Relaxed structures: In0.5625Al0.3125Ga0.125As/In0.5625Al0.4375As on InP(001)

Each layer is strained to the substrate's lattice, and an alloy is one quasirandom cell.

A superlattice of the two layers (Al17As48Ga4In27), relaxed in r2SCAN:
96
Lattice="8.3226 0 0 0 8.3226 0 0 0 35.4304" pbc="T T T"
Ga 4.219 4.183 0.742
In 8.253 8.297 0.727
In 8.264 4.187 0.765
In 4.219 8.299 0.776
As 2.191 4.178 2.111
As 2.062 8.306 2.221
As 6.128 4.189 2.318
As 6.248 8.307 2.431
In 2.115 2.114 3.696
Ga 6.204 2.117 3.719
In 2.119 6.207 3.757
Al 6.208 6.218 3.761
As 8.23 2.194 5.114
As 4.251 2.081 5.228
As 8.216 6.134 5.168
As 4.275 6.245 5.284
Al 4.209 0.022 6.612
In 8.27 0.024 6.602
Al 4.206 4.143 6.601
Al 8.272 4.143 6.593
As 2.077 4.154 7.87
As 2.187 0.002 7.988
As 6.242 4.059 8.01
As 6.125 0.102 8.13
In 2.116 2.118 9.527
Al 6.213 2.12 9.53
In 2.122 6.2 9.521
In 6.215 6.204 9.525
As 8.216 2.076 10.936
As 4.275 2.2 11.044
As 8.321 6.255 11.039
As 4.18 6.128 11.145
In 4.213 0.031 12.535
In 8.27 4.135 12.547
In 8.255 0.034 12.582
Ga 4.217 4.136 12.573
As 2.176 4.129 13.927
As 2.095 0.024 14.033
As 6.152 4.154 14.125
As 6.206 0.013 14.233
In 2.127 6.206 15.513
Al 6.203 6.218 15.527
In 2.123 2.111 15.572
Ga 6.198 2.113 15.568
As 8.22 6.231 16.903
As 8.223 2.086 16.96
As 4.275 6.149 17.042
As 4.262 2.169 17.098
Al 4.218 4.181 18.515
In 8.268 4.179 18.504
In 8.26 8.298 18.512
In 4.215 8.3 18.558
As 2.175 4.253 19.892
As 6.146 4.163 20.049
As 2.065 8.229 20.046
As 6.252 0 20.204
Al 2.092 6.188 21.408
In 2.091 2.131 21.452
Al 6.23 2.13 21.467
Al 6.23 6.193 21.459
As 0.009 6.123 22.779
As 4.151 6.137 22.797
As 4.269 2.176 22.925
As 8.216 2.186 22.905
Al 4.188 4.196 24.316
Al 8.295 4.194 24.313
In 4.191 8.28 24.318
In 8.286 8.279 24.317
As 2.08 4.167 25.618
As 6.242 4.279 25.727
As 2.086 0.004 25.829
As 6.228 8.218 25.938
In 2.1 2.149 27.299
In 6.228 2.144 27.298
In 2.098 6.183 27.301
Al 6.229 6.188 27.297
As 8.215 6.22 28.722
As 0.004 2.088 28.842
As 4.274 6.115 28.791
As 4.162 2.199 28.911
Al 4.193 4.196 30.334
In 4.191 8.283 30.292
In 8.284 8.276 30.348
In 8.29 4.194 30.358
As 2.187 4.282 31.76
As 6.133 4.165 31.858
As 2.103 8.205 31.858
As 6.209 0 31.959
Al 6.209 6.213 33.25
In 2.122 2.113 33.251
Al 6.205 2.114 33.252
Al 2.122 6.209 33.278
As 8.308 6.221 34.547
As 8.213 2.1 34.635
As 4.188 6.154 34.676
As 4.277 2.168 34.761
